Relaxed point defects in MoRu6Al5 (Immm)

Each is one defect in a periodic cell, named by the atoms that it adds and removes. Nearby atoms may have rearranged, and its site needn't be the most stable one. Unless it was free, the lattice is the bulk crystal's, which may come from another functional.

One interstitial He atom (Al10HeMo2Ru12), relaxed in r2SCAN with the lattice free:
25
Lattice="2.1079 -3.0276 6.4118 4.2998 -6.0251 -0.0143 4.3024 6.0275 -0.0415" pbc="T T T"
Mo 4.287 -5.965 0.001
Mo 4.289 0.062 -0.01
Ru 6.462 1.59 -0.014
Al 4.285 -2.973 0.062
Ru 2.151 1.567 0.057
Al 6.324 -2.842 2.047
Ru 4.468 1.588 1.961
Ru 8.548 -1.519 2.084
Ru 4.262 -1.389 2.137
Al 2.023 -0.08 2.074
Al 6.489 0.028 2.1
Ru 4.312 -4.472 2.171
Al 2.187 -2.917 2.168
He 7.49 -4.481 3.182
Al 8.5 0.012 4.219
Ru 6.374 1.567 4.217
Al 4.197 -2.933 4.288
Al 8.657 -2.83 4.311
Ru 6.424 -1.514 4.252
Ru 2.137 -1.386 4.304
Al 4.363 -0.066 4.345
Ru 6.221 -4.49 4.427
Ru 8.535 -4.473 6.333
Al 6.402 0.068 6.326
Ru 4.225 -4.495 6.4
